Relaxed structures from a DFT study of Hf on Se's site in free-standing monolayer 1T-HfSe2

They can include metastable forms and reference structures, such as a clean host or a free molecule. Learned potentials proposed many of the starting structures, and made any amorphous part.

A slab (Hf37Se71, charge +2), relaxed in r2SCAN+rVV10:
108
Lattice="22.5286 0 0 -11.2643 19.5103 0 0 0 19" pbc="T T F"
Se 2.027 1.11 7.72
Se 0.098 4.452 7.721
Se 18.513 4.494 7.764
Se 11.271 17.037 7.763
Se -1.912 7.651 7.925
Se -7.472 17.281 7.925
Se 5.713 1.123 7.986
Se 16.872 1.1 7.981
Se 3.806 4.365 7.991
Se 14.914 4.379 8.046
Se 1.951 7.638 7.985
Se 16.798 7.647 8.018
Se -3.79 10.855 8.026
Se 0.024 10.866 8.019
Se 9.372 13.978 8.044
Se 13.144 13.976 8.017
Se -5.636 14.053 8.026
Se -1.865 14.098 8.036
Se -3.72 17.35 8.019
Se 7.51 17.313 7.98
Se 9.412 1.114 8.088
Se 13.133 1.111 8.083
Se 7.514 4.351 8.123
Se 11.236 4.35 8.143
Se 5.648 7.584 8.123
Se 13.086 7.59 8.13
Se 3.793 10.845 8.087
Se 7.508 10.807 8.142
Se 11.239 10.79 8.13
Se 14.976 10.814 8.085
Se 1.904 14.097 8.064
Se 5.651 14.07 8.082
Se 3.764 17.348 8.058
Se 0.018 17.363 8.064
Se 20.73 1.13 8.189
Se 9.369 7.577 8.166
Hf -1.949 3.625 9
Hf -10.977 19.262 8.998
Hf 1.879 3.252 9.332
Hf 0.017 6.604 9.422
Hf -7.415 19.475 9.422
Hf 16.841 3.325 9.475
Hf 18.705 6.613 9.485
Hf -1.879 9.797 9.528
Hf 13.201 16.143 9.484
Hf -5.597 16.237 9.527
Hf 9.422 16.172 9.473
Hf 7.385 19.437 9.451
Hf 11.256 0.002 9.646
Hf 14.976 0.005 9.604
Hf 5.633 3.245 9.627
Hf 3.751 6.508 9.627
Hf 1.886 9.781 9.596
Hf 16.876 9.784 9.621
Hf -3.742 13.015 9.588
Hf 0.005 13.021 9.596
Hf 3.752 12.999 9.645
Hf 15.034 12.975 9.621
Hf 5.615 16.218 9.603
Hf -1.863 16.256 9.596
Hf 1.877 16.259 9.611
Hf -3.728 19.505 9.597
Hf 9.381 3.255 9.699
Hf 13.123 3.26 9.687
Hf 7.492 6.493 9.718
Hf 11.235 6.498 9.728
Hf 14.97 6.531 9.654
Hf 5.632 9.749 9.698
Hf 9.367 9.732 9.728
Hf 13.121 9.742 9.705
Hf 11.263 12.949 9.653
Hf 7.507 12.985 9.686
Hf 21.363 1.494 10.926
Se -1.854 5.364 10.909
Se -9.425 18.475 10.908
Se 3.59 2.119 10.999
Se 18.909 2.279 10.971
Se 1.753 5.301 10.999
Se 9.55 18.487 10.97
Se 15.09 2.186 11.136
Se 16.946 5.413 11.095
Se -0.026 8.636 11.083
Se -3.73 8.658 11.115
Se -1.874 11.911 11.138
Se -7.51 15.203 11.115
Se -3.763 15.184 11.138
Se 7.561 15.227 11.135
Se 11.283 15.221 11.094
Se -5.677 18.421 11.083
Se 5.696 18.463 11.141
Se 7.453 2.133 11.197
Se 11.261 2.149 11.234
Se 5.564 5.38 11.212
Se 13.159 5.417 11.248
Se 3.696 8.64 11.196
Se 15.041 8.673 11.22
Se -5.613 11.934 11.178
Se 1.863 11.921 11.176
Se 5.614 11.929 11.232
Se 9.393 11.939 11.247
Se 13.153 11.941 11.219
Se 0.005 15.178 11.166
Se 3.774 15.199 11.185
Se -1.886 18.415 11.177
Se 1.908 18.431 11.185
Se 9.362 5.399 11.277
Se 7.48 8.661 11.277
Se 11.26 8.669 11.28

A slab (Hf37Se71, charge +2, net moment 2 μB), relaxed in r2SCAN+rVV10:
108
Lattice="22.5286 0 0 -11.2643 19.5103 0 0 0 19" pbc="T T F"
Se 20.543 1.021 7.611
Se 1.971 1.133 7.788
Se 0.089 4.392 7.788
Se 18.628 4.41 7.867
Se 11.255 17.179 7.869
Se 16.82 1.118 7.971
Se 3.847 4.389 8.013
Se -1.902 7.602 8.037
Se -7.509 17.313 8.036
Se 7.501 17.258 7.972
Se 5.685 1.125 8.062
Se 13.109 1.114 8.127
Se 14.943 4.383 8.116
Se 1.94 7.612 8.064
Se 16.856 7.602 8.149
Se -3.783 10.834 8.148
Se 0 10.837 8.115
Se 5.642 14.047 8.129
Se 9.39 14.001 8.119
Se 13.134 14.048 8.15
Se -5.651 14.068 8.147
Se -1.892 14.082 8.136
Se 1.876 14.074 8.128
Se -3.756 17.343 8.114
Se -0.014 17.349 8.127
Se 3.732 17.329 8.078
Se 9.391 1.114 8.153
Se 7.533 4.367 8.182
Se 11.253 4.363 8.211
Se 5.67 7.592 8.183
Se 9.398 7.594 8.249
Se 13.121 7.597 8.233
Se 3.783 10.828 8.156
Se 7.527 10.816 8.213
Se 11.262 10.817 8.234
Se 14.997 10.826 8.211
Hf 0.002 0.005 9.026
Hf -1.873 3.251 9.024
Hf 1.955 3.297 9.345
Hf 7.444 19.472 9.318
Hf 3.769 0.005 9.498
Hf 16.843 3.302 9.508
Hf 0.012 6.513 9.499
Hf 9.404 16.188 9.511
Hf 18.78 6.489 9.596
Hf 5.603 16.229 9.623
Hf 13.132 16.271 9.597
Hf 3.715 19.499 9.621
Hf 13.122 3.248 9.745
Hf 5.663 3.25 9.682
Hf 3.769 6.531 9.683
Hf -5.626 9.754 9.738
Hf -1.878 9.752 9.657
Hf 1.87 9.758 9.67
Hf -7.507 13.012 9.738
Hf -3.759 13.004 9.706
Hf -0.011 13.003 9.685
Hf 3.739 12.995 9.696
Hf 7.496 12.992 9.748
Hf 1.861 16.249 9.66
Hf -5.635 16.259 9.656
Hf -1.886 16.251 9.684
Hf -3.756 19.503 9.668
Hf -0.018 19.502 9.694
Hf 9.392 3.254 9.755
Hf 7.513 6.506 9.79
Hf 11.258 6.506 9.815
Hf 15.006 6.528 9.755
Hf 9.386 9.749 9.817
Hf 5.636 9.758 9.757
Hf 13.143 9.756 9.804
Hf 11.279 12.983 9.757
Se -1.787 5.148 10.946
Se -9.575 18.64 10.946
Se 18.958 2.141 10.973
Se 9.457 18.6 10.973
Se 3.599 2.168 11.067
Se 1.799 5.283 11.068
Se 5.736 18.487 11.071
Se 15.109 2.161 11.173
Se 16.972 5.34 11.181
Se -3.713 8.584 11.217
Se -0.009 8.575 11.164
Se -1.875 11.892 11.24
Se 1.866 11.906 11.244
Se -3.78 15.193 11.24
Se 0 15.175 11.236
Se 3.772 15.202 11.221
Se -7.563 15.254 11.217
Se 7.549 15.256 11.175
Se 11.234 15.281 11.182
Se -1.897 18.425 11.242
Se 1.909 18.428 11.22
Se -5.719 18.467 11.163
Se 7.46 2.147 11.261
Se 11.268 2.143 11.291
Se 5.58 5.389 11.266
Se 9.375 5.397 11.345
Se 13.174 5.396 11.322
Se 3.712 8.638 11.263
Se 7.485 8.671 11.346
Se 15.051 8.655 11.328
Se -5.625 11.927 11.286
Se 5.613 11.939 11.293
Se 9.383 11.962 11.324
Se 13.145 11.958 11.329
Hf 21.479 1.564 11.389
Se 11.27 8.674 11.369

A slab (Hf37Se71, charge +2), relaxed in r2SCAN+rVV10:
108
Lattice="22.5286 0 0 -11.2643 19.5103 0 0 0 19" pbc="T T F"
Se 20.573 1.04 7.639
Se 1.943 1.135 7.758
Se 0.078 4.368 7.758
Se 18.61 4.413 7.823
Se 11.25 17.158 7.82
Se 16.807 1.114 7.903
Se 3.921 4.431 7.893
Se 7.49 17.249 7.901
Se 5.69 1.123 7.995
Se 14.933 4.381 8.044
Se -1.907 7.604 7.967
Se 1.94 7.619 7.993
Se -0.006 10.84 8.048
Se 9.383 13.992 8.041
Se -7.511 17.31 7.969
Se -3.758 17.338 8.049
Se 3.721 17.323 8.016
Se 9.394 1.112 8.089
Se 13.104 1.11 8.062
Se 7.547 4.369 8.112
Se 11.249 4.361 8.142
Se 5.68 7.602 8.111
Se 16.854 7.606 8.075
Se -3.785 10.836 8.078
Se 3.783 10.831 8.086
Se 7.524 10.812 8.14
Se 14.994 10.825 8.135
Se 5.636 14.045 8.059
Se 13.137 14.045 8.075
Se -5.651 14.068 8.078
Se -1.894 14.082 8.074
Se 1.869 14.073 8.065
Se -0.02 17.345 8.066
Se 9.4 7.594 8.175
Se 13.118 7.595 8.155
Se 11.26 10.813 8.154
Hf -1.898 3.293 9.029
Hf 11.286 19.468 9.026
Hf 2.07 3.363 9.191
Hf 7.413 19.453 9.244
Hf 16.84 3.303 9.449
Hf 0.005 6.526 9.436
Hf 9.403 16.185 9.446
Hf -7.49 19.505 9.437
Hf 18.762 6.498 9.542
Hf 13.129 16.25 9.542
Hf 5.709 3.247 9.617
Hf 3.789 6.573 9.616
Hf -1.884 9.752 9.587
Hf 1.866 9.765 9.594
Hf -3.763 13.003 9.642
Hf -0.016 13.004 9.624
Hf 3.734 12.995 9.63
Hf -1.888 16.247 9.625
Hf 1.855 16.246 9.6
Hf 5.593 16.221 9.557
Hf -5.639 16.256 9.589
Hf -3.753 19.496 9.596
Hf -0.021 19.498 9.632
Hf 3.703 19.495 9.559
Hf 13.133 3.246 9.678
Hf 9.415 3.253 9.691
Hf 7.522 6.511 9.723
Hf 11.259 6.506 9.743
Hf 14.998 6.526 9.677
Hf 9.386 9.749 9.741
Hf -5.631 9.755 9.663
Hf 5.647 9.779 9.688
Hf 13.142 9.756 9.729
Hf -7.509 13.008 9.664
Hf 7.501 13.003 9.675
Hf 11.272 12.977 9.675
Se 18.901 2.138 10.919
Se -1.794 5.204 10.903
Se 9.422 18.54 10.917
Se -9.536 18.609 10.904
Se 3.601 2.192 10.969
Se 1.821 5.276 10.968
Se 5.723 18.478 11.012
Se 15.089 2.155 11.113
Se 16.958 5.341 11.121
Se -0.009 8.582 11.099
Se 7.532 15.239 11.11
Se 11.226 15.266 11.12
Se -5.716 18.464 11.1
Se 7.466 2.142 11.199
Se 11.267 2.141 11.229
Se 5.588 5.395 11.19
Se -3.724 8.596 11.154
Se 3.71 8.647 11.198
Se -5.63 11.925 11.216
Se -1.88 11.889 11.176
Se 1.863 11.904 11.179
Se 5.61 11.938 11.226
Se 9.384 11.96 11.249
Se -7.561 15.24 11.154
Se -3.786 15.19 11.177
Se -0.006 15.171 11.178
Se 3.765 15.197 11.16
Se -1.901 18.424 11.181
Se 1.902 18.424 11.161
Se 9.38 5.399 11.278
Se 13.173 5.398 11.252
Se 7.488 8.676 11.277
Se 11.268 8.674 11.295
Se 15.045 8.654 11.253
Se 13.139 11.954 11.252
Hf 21.334 1.468 11.361

A slab (Hf37Se71, charge +2, net moment 4 μB), relaxed in r2SCAN+rVV10:
108
Lattice="22.5286 0 0 -11.2643 19.5103 0 0 0 19" pbc="T T F"
Se 1.943 1.092 7.812
Se 0.04 4.389 7.811
Se 18.535 4.479 7.775
Se 11.269 17.064 7.775
Se 3.854 4.393 7.896
Se -1.915 7.637 7.934
Se -7.485 17.285 7.934
Se 5.696 1.112 7.954
Se 9.412 1.105 8.043
Se 16.912 1.08 8.046
Se 14.922 4.371 8.015
Se 1.934 7.629 7.955
Se 16.811 7.638 7.989
Se 3.786 10.85 8.044
Se 14.985 10.82 8.03
Se -3.782 10.852 7.999
Se 0.016 10.866 7.986
Se 9.369 13.989 8.016
Se 13.143 13.992 7.99
Se -5.634 14.06 7.999
Se -1.864 14.098 8.005
Se 1.899 14.105 8.038
Se -3.723 17.343 7.985
Se 0.023 17.354 8.037
Se 7.514 17.358 8.046
Se 13.144 1.099 8.058
Se 11.243 4.347 8.078
Se 7.523 4.353 8.061
Se 5.654 7.591 8.061
Se 9.374 7.58 8.098
Se 13.093 7.59 8.071
Se 7.509 10.815 8.079
Se 11.242 10.795 8.072
Se 5.647 14.085 8.058
Se 3.775 17.354 8.053
Se 20.739 1.135 8.306
Hf -2.034 3.656 9.111
Hf -10.993 19.172 9.112
Hf 2.038 3.345 9.276
Hf 0.024 6.608 9.421
Hf -7.406 19.479 9.421
Hf 16.768 3.313 9.492
Hf 18.677 6.644 9.505
Hf -1.877 9.8 9.511
Hf 9.376 16.117 9.492
Hf 13.215 16.104 9.506
Hf -5.593 16.237 9.51
Hf 5.695 3.244 9.591
Hf 9.395 3.253 9.637
Hf 13.098 3.254 9.646
Hf 14.959 6.54 9.62
Hf 3.78 6.562 9.591
Hf 13.117 9.741 9.645
Hf -5.657 9.797 9.584
Hf 1.883 9.797 9.555
Hf 5.638 9.762 9.637
Hf 11.266 12.936 9.621
Hf -7.486 12.964 9.584
Hf -3.734 13.019 9.557
Hf 0.006 13.023 9.571
Hf 3.75 13.011 9.608
Hf 7.49 12.968 9.647
Hf 5.612 16.228 9.606
Hf -1.861 16.255 9.571
Hf 1.876 16.257 9.603
Hf 7.399 19.446 9.633
Hf -3.715 19.494 9.554
Hf 0.001 19.504 9.607
Hf 3.718 19.508 9.606
Hf 7.509 6.503 9.66
Hf 11.238 6.504 9.668
Hf 9.374 9.732 9.668
Hf 21.134 1.363 10.993
Se 3.63 2.154 10.974
Se 1.803 5.318 10.974
Se -1.868 5.399 10.962
Se -9.399 18.444 10.963
Se 18.778 2.338 11.084
Se 16.906 5.441 11.084
Se -0.019 8.642 11.068
Se -3.741 8.681 11.115
Se -5.614 11.933 11.148
Se -1.876 11.916 11.114
Se 1.862 11.916 11.147
Se -7.494 15.181 11.115
Se -3.76 15.18 11.114
Se 11.288 15.172 11.085
Se 9.537 18.346 11.084
Se -5.666 18.425 11.068
Se -1.892 18.416 11.146
Se 7.472 2.135 11.161
Se 11.249 2.15 11.193
Se 15.047 2.195 11.151
Se 5.583 5.391 11.156
Se 9.366 5.4 11.215
Se 13.142 5.42 11.201
Se 3.708 8.654 11.162
Se 7.483 8.662 11.216
Se 11.259 8.668 11.225
Se 15.029 8.682 11.174
Se 5.61 11.918 11.194
Se 9.388 11.923 11.201
Se 13.156 11.925 11.174
Se -0.001 15.174 11.15
Se 3.76 15.178 11.172
Se 7.547 15.186 11.152
Se 1.883 18.429 11.171
Se 5.631 18.426 11.216

A slab (Hf37Se71), relaxed in r2SCAN+rVV10:
108
Lattice="22.5286 0 0 -11.2643 19.5103 0 0 0 19" pbc="T T F"
Se 1.995 1.014 7.538
Se 20.584 1.123 7.876
Se -0.069 4.373 7.874
Se 3.881 4.372 7.942
Se 11.295 17.216 7.946
Se 5.694 1.1 8.033
Se -7.494 17.28 8.035
Se 16.861 1.114 8.119
Se 7.555 4.352 8.146
Se 18.707 4.373 8.064
Se -1.922 7.602 8.117
Se 1.895 7.592 8.068
Se 13.15 14.044 8.149
Se -3.742 17.334 8.138
Se 7.514 17.325 8.071
Se 9.403 1.098 8.171
Se 13.136 1.101 8.192
Se 11.277 4.348 8.226
Se 15.011 4.355 8.212
Se 5.658 7.591 8.153
Se 9.405 7.587 8.226
Se 16.875 7.584 8.212
Se -3.773 10.835 8.193
Se 0.002 10.836 8.155
Se 3.772 10.833 8.165
Se 7.528 10.829 8.204
Se 11.274 10.825 8.227
Se 15.015 10.823 8.227
Se -5.637 14.07 8.173
Se -1.879 14.084 8.176
Se 1.886 14.085 8.174
Se 5.646 14.079 8.166
Se 9.396 14.067 8.156
Se 0.005 17.346 8.175
Se 3.759 17.341 8.156
Se 13.14 7.588 8.253
Hf 0.104 0.085 9.16
Hf 1.857 3.121 9.155
Hf 3.688 0.039 9.389
Hf 20.605 3.276 9.416
Hf 5.606 3.26 9.585
Hf 3.728 6.435 9.625
Hf 0.026 6.463 9.562
Hf 9.432 16.319 9.629
Hf 13.12 16.28 9.59
Hf 7.556 19.506 9.565
Hf 16.881 3.239 9.718
Hf -3.75 6.523 9.718
Hf 7.499 6.499 9.74
Hf -1.861 9.744 9.709
Hf 1.886 9.732 9.697
Hf 5.628 9.732 9.737
Hf -3.755 13.012 9.739
Hf 0.006 13.002 9.725
Hf 3.77 12.997 9.729
Hf 7.528 13.023 9.739
Hf 11.262 13.02 9.743
Hf -5.644 16.285 9.684
Hf -1.882 16.26 9.724
Hf 1.885 16.256 9.725
Hf 5.655 16.261 9.699
Hf -3.782 19.506 9.682
Hf -0.004 19.507 9.737
Hf 3.773 19.501 9.709
Hf 9.364 3.241 9.756
Hf 13.125 3.247 9.772
Hf 11.259 6.502 9.805
Hf 15.021 6.503 9.801
Hf -5.636 9.772 9.773
Hf 9.38 9.76 9.78
Hf 13.14 9.762 9.806
Hf -7.513 13.034 9.759
Se 1.81 5.18 11.027
Se 9.558 18.602 11.031
Se 3.623 2.166 11.093
Se 18.929 2.17 11.134
Se -1.801 5.284 11.132
Se -9.45 18.542 11.096
Se -5.765 18.504 11.143
Se 7.437 2.162 11.231
Se 5.569 5.363 11.22
Se 0.015 8.582 11.205
Se 3.731 8.59 11.232
Se -7.54 15.24 11.234
Se 7.567 15.235 11.235
Se 11.281 15.258 11.224
Se 5.715 18.458 11.207
Se 11.259 2.154 11.315
Se 15.067 2.151 11.293
Se 9.354 5.404 11.324
Se 13.147 5.403 11.35
Se 16.942 5.393 11.295
Se -3.716 8.637 11.293
Se 7.488 8.653 11.315
Se -5.623 11.934 11.317
Se -1.867 11.905 11.278
Se 1.883 11.891 11.267
Se 5.637 11.919 11.285
Se 9.391 11.949 11.317
Se 13.138 11.959 11.326
Se -3.778 15.201 11.269
Se 0.005 15.171 11.278
Se 3.784 15.185 11.268
Se -1.912 18.433 11.268
Se 1.896 18.426 11.278
Se 11.257 8.675 11.354
Se 15.036 8.674 11.351
Hf 1.121 1.522 11.462

A slab (Hf37Se71, net moment 2 μB), relaxed in r2SCAN+rVV10:
108
Lattice="22.5286 0 0 -11.2643 19.5103 0 0 0 19" pbc="T T F"
Se 1.93 0.94 7.753
Se 20.6 0.939 7.754
Se 4.036 4.481 7.754
Se 18.496 4.481 7.755
Se 5.711 1.075 7.935
Se 16.82 1.075 7.935
Se 9.419 1.097 8.03
Se 13.112 1.097 8.03
Se 7.609 4.379 7.994
Se 14.922 4.379 7.995
Se -1.873 7.608 7.998
Se 1.874 7.608 7.997
Se 5.7 7.656 8.03
Se 16.831 7.656 8.032
Se -7.499 17.26 7.991
Se -3.739 17.304 8.03
Se 0.001 17.322 8.045
Se 3.741 17.304 8.03
Se 7.501 17.26 7.991
Se 11.265 17.327 8.015
Se 11.266 4.373 8.057
Se 9.415 7.632 8.091
Se 13.116 7.632 8.092
Se -3.765 10.833 8.082
Se 0.001 10.825 8.077
Se 3.767 10.833 8.081
Se 7.529 10.86 8.116
Se 11.266 10.867 8.128
Se 15.002 10.86 8.118
Se -5.635 14.06 8.089
Se -1.877 14.062 8.082
Se 1.879 14.062 8.081
Se 5.638 14.059 8.088
Se 9.397 14.093 8.111
Se 13.134 14.094 8.112
Se 0.001 4.235 8.179
Hf 2.249 3.147 9.015
Hf 20.283 3.145 9.016
Hf 0.002 0.05 9.409
Hf -7.43 19.457 9.436
Hf 7.432 19.456 9.436
Hf 5.763 3.274 9.492
Hf 16.768 3.274 9.493
Hf 3.791 6.5 9.479
Hf 18.74 6.5 9.481
Hf -3.72 19.496 9.537
Hf 3.722 19.496 9.537
Hf 9.424 3.264 9.613
Hf 13.106 3.264 9.613
Hf 7.537 6.533 9.614
Hf 14.994 6.533 9.615
Hf 0.001 6.578 9.554
Hf -1.888 9.754 9.618
Hf 1.89 9.754 9.617
Hf 0.001 12.995 9.637
Hf -5.613 16.235 9.608
Hf -1.869 16.243 9.614
Hf 1.871 16.243 9.613
Hf 5.615 16.235 9.607
Hf -9.386 16.274 9.625
Hf 9.388 16.274 9.625
Hf 0.001 19.494 9.594
Hf 11.265 6.532 9.663
Hf 5.635 9.749 9.663
Hf 16.895 9.749 9.664
Hf 9.394 9.777 9.685
Hf 13.137 9.777 9.685
Hf -7.511 13.006 9.679
Hf -3.754 12.995 9.654
Hf 3.756 12.995 9.653
Hf 7.513 13.006 9.678
Hf 11.265 13.028 9.689
Se 3.707 2.18 10.924
Se 18.823 2.179 10.924
Hf 0.002 3.491 10.9
Se -1.94 5.239 10.967
Se 1.943 5.239 10.966
Se -9.413 18.585 11.028
Se 9.415 18.585 11.028
Se 7.496 2.159 11.12
Se 15.035 2.159 11.12
Se 5.628 5.391 11.085
Se 16.903 5.39 11.086
Se 3.749 8.6 11.149
Se -1.886 18.432 11.146
Se 1.888 18.432 11.146
Se -5.645 18.468 11.093
Se 5.646 18.467 11.093
Se 11.265 2.155 11.178
Se 9.383 5.415 11.185
Se 13.147 5.415 11.186
Se -3.747 8.6 11.15
Se 0.001 8.607 11.19
Se 7.505 8.657 11.221
Se 11.265 8.677 11.243
Se 15.025 8.657 11.222
Se -5.627 11.931 11.22
Se -1.872 11.893 11.196
Se 1.875 11.893 11.196
Se 5.629 11.931 11.219
Se 9.386 11.948 11.246
Se 13.145 11.948 11.247
Se -7.512 15.232 11.194
Se -3.752 15.185 11.192
Se 0.001 15.167 11.187
Se 3.754 15.185 11.191
Se 7.514 15.232 11.193
Se 11.265 15.244 11.209

A slab (Hf37Se71, net moment 2 μB), relaxed in r2SCAN+rVV10:
108
Lattice="22.5286 0 0 -11.2643 19.5103 0 0 0 19" pbc="T T F"
Se 20.527 1.012 7.546
Se 1.952 1.113 7.857
Se 0.063 4.385 7.856
Se 18.671 4.363 7.917
Se 11.238 17.24 7.919
Se 16.84 1.09 8.013
Se 3.807 4.365 8.043
Se 7.487 17.29 8.013
Se 5.666 1.112 8.1
Se 13.124 1.094 8.149
Se 14.978 4.348 8.121
Se -1.893 7.592 8.057
Se 1.919 7.602 8.098
Se 16.879 7.588 8.132
Se -3.77 10.834 8.15
Se -0.002 10.837 8.141
Se 9.378 14.049 8.122
Se 5.632 14.07 8.149
Se 13.134 14.075 8.134
Se -7.514 17.326 8.06
Se -3.758 17.342 8.143
Se 3.74 17.334 8.117
Se 9.389 1.097 8.173
Se 11.253 4.346 8.196
Se 7.515 4.353 8.184
Se 5.65 7.583 8.183
Se 9.388 7.588 8.22
Se 13.128 7.587 8.194
Se 3.768 10.834 8.171
Se 7.513 10.824 8.196
Se 11.257 10.828 8.195
Se 15.008 10.833 8.178
Se -5.644 14.081 8.151
Se -1.886 14.086 8.161
Se 1.875 14.084 8.16
Se -0.008 17.344 8.16
Hf 22.439 0.098 9.167
Hf 20.692 3.125 9.166
Hf 18.848 0.043 9.403
Hf 1.899 3.264 9.41
Hf 3.715 0.004 9.548
Hf -0.017 6.467 9.546
Hf 16.93 3.255 9.553
Hf 18.802 6.433 9.606
Hf 9.406 16.286 9.555
Hf 13.095 16.318 9.609
Hf 5.637 3.241 9.693
Hf 13.163 3.242 9.728
Hf 9.4 3.25 9.745
Hf 3.749 6.513 9.692
Hf 15.036 6.495 9.713
Hf -1.887 9.732 9.683
Hf 1.864 9.745 9.694
Hf 16.899 9.731 9.718
Hf 5.638 9.767 9.744
Hf 13.149 9.759 9.748
Hf -3.772 12.997 9.715
Hf -0.008 13 9.711
Hf 3.756 13.012 9.718
Hf 7.512 13.03 9.728
Hf 11.266 13.025 9.714
Hf 15 13.021 9.719
Hf -5.657 16.262 9.685
Hf -1.887 16.255 9.712
Hf 1.881 16.26 9.707
Hf 5.645 16.286 9.659
Hf -3.77 19.503 9.696
Hf 0.005 19.508 9.719
Hf 3.785 19.507 9.658
Hf 7.509 6.503 9.769
Hf 11.274 6.505 9.77
Hf 9.393 9.762 9.77
Se -1.807 5.177 11.022
Se -9.562 18.609 11.024
Se 3.603 2.172 11.121
Se 18.895 2.17 11.08
Se 1.805 5.286 11.12
Se 5.753 18.496 11.132
Se 9.449 18.529 11.081
Se 15.098 2.168 11.204
Se 16.958 5.364 11.195
Se -3.73 8.587 11.216
Se -0.013 8.582 11.19
Se -7.57 15.237 11.218
Se 3.78 15.2 11.247
Se 7.548 15.242 11.205
Se 11.247 15.255 11.197
Se 1.912 18.435 11.247
Se -5.716 18.46 11.193
Se 7.461 2.158 11.269
Se 11.271 2.159 11.289
Se 5.589 5.395 11.268
Se 9.383 5.407 11.318
Se 13.174 5.405 11.293
Se 3.722 8.635 11.268
Se 7.496 8.675 11.318
Se 11.272 8.676 11.322
Se 15.037 8.654 11.288
Se -5.64 11.918 11.269
Se -1.884 11.891 11.253
Se 1.87 11.905 11.262
Se 5.627 11.933 11.289
Se 13.136 11.947 11.289
Se 9.39 11.958 11.294
Se -3.785 15.184 11.254
Se -0.003 15.172 11.263
Se -1.896 18.429 11.263
Hf 21.431 1.534 11.454

A slab (Hf37Se71, net moment 4 μB), relaxed in r2SCAN+rVV10:
108
Lattice="22.5286 0 0 -11.2643 19.5103 0 0 0 19" pbc="T T F"
Se 2 1.014 7.619
Se 20.544 1.135 7.854
Se -0.098 4.403 7.853
Se 3.894 4.404 7.888
Se 11.275 17.189 7.889
Se 5.709 1.104 8.012
Se -7.488 17.267 8.012
Se 16.85 1.124 8.116
Se 18.722 4.366 8.089
Se -1.935 7.608 8.116
Se 1.891 7.608 8.077
Se -3.735 17.332 8.122
Se 7.499 17.322 8.077
Se 9.416 1.106 8.171
Se 13.139 1.109 8.202
Se 7.568 4.363 8.15
Se 11.276 4.355 8.236
Se 15.008 4.358 8.226
Se 5.661 7.6 8.163
Se 9.404 7.592 8.242
Se 16.872 7.587 8.226
Se -3.777 10.83 8.202
Se -0.006 10.841 8.162
Se 3.774 10.838 8.181
Se 7.524 10.831 8.218
Se 11.269 10.823 8.242
Se 15.009 10.821 8.236
Se 13.147 14.028 8.15
Se -5.636 14.055 8.171
Se -1.878 14.081 8.182
Se 1.886 14.087 8.185
Se 5.643 14.076 8.181
Se 9.391 14.06 8.164
Se 0.008 17.349 8.183
Se 3.751 17.348 8.162
Se 13.139 7.59 8.268
Hf 0.006 0.016 9.081
Hf 1.867 3.24 9.08
Hf -7.502 19.507 9.386
Hf 20.635 3.262 9.466
Hf 18.77 0.003 9.561
Hf 5.639 3.274 9.558
Hf -0.004 6.506 9.561
Hf 3.741 6.467 9.626
Hf 13.126 16.242 9.559
Hf 9.411 16.29 9.626
Hf 16.894 3.248 9.733
Hf -3.752 6.508 9.733
Hf 1.884 9.744 9.702
Hf -1.873 9.756 9.723
Hf -3.752 13.009 9.745
Hf 0.007 13.002 9.737
Hf 3.762 13.003 9.746
Hf -5.625 16.262 9.668
Hf -1.871 16.256 9.722
Hf 1.886 16.256 9.737
Hf 5.646 16.26 9.702
Hf -3.754 19.503 9.668
Hf 0.001 19.508 9.745
Hf 3.757 19.507 9.723
Hf 9.389 3.247 9.769
Hf 13.142 3.252 9.789
Hf 7.504 6.511 9.76
Hf 11.261 6.506 9.824
Hf 15.019 6.504 9.816
Hf 5.629 9.746 9.757
Hf -5.632 9.756 9.789
Hf 9.383 9.758 9.803
Hf 13.138 9.758 9.824
Hf -7.504 13.009 9.769
Hf 7.517 13.016 9.757
Hf 11.255 13.009 9.76
Se 3.573 2.157 11.017
Se 1.8 5.159 11.003
Se -9.468 18.59 11.017
Se 9.574 18.625 11.004
Se 18.92 2.154 11.148
Se -1.792 5.301 11.148
Se -5.742 18.49 11.135
Se 7.412 2.169 11.224
Se 5.561 5.356 11.212
Se 0.014 8.582 11.215
Se -7.558 15.259 11.224
Se 11.284 15.269 11.213
Se 5.716 18.46 11.216
Se 11.254 2.153 11.326
Se 15.066 2.155 11.313
Se 9.351 5.403 11.34
Se 16.943 5.393 11.315
Se -3.719 8.638 11.313
Se 3.72 8.586 11.251
Se 7.483 8.655 11.335
Se -5.623 11.94 11.326
Se -1.87 11.907 11.295
Se 1.88 11.893 11.282
Se 5.632 11.923 11.31
Se 9.388 11.955 11.335
Se 13.139 11.963 11.34
Se -3.78 15.202 11.268
Se -0.002 15.177 11.293
Se 3.783 15.188 11.283
Se 7.566 15.248 11.251
Se -1.913 18.436 11.268
Se 1.895 18.429 11.295
Hf 0.988 1.599 11.381
Se 13.148 5.405 11.367
Se 11.255 8.677 11.381
Se 15.035 8.674 11.367
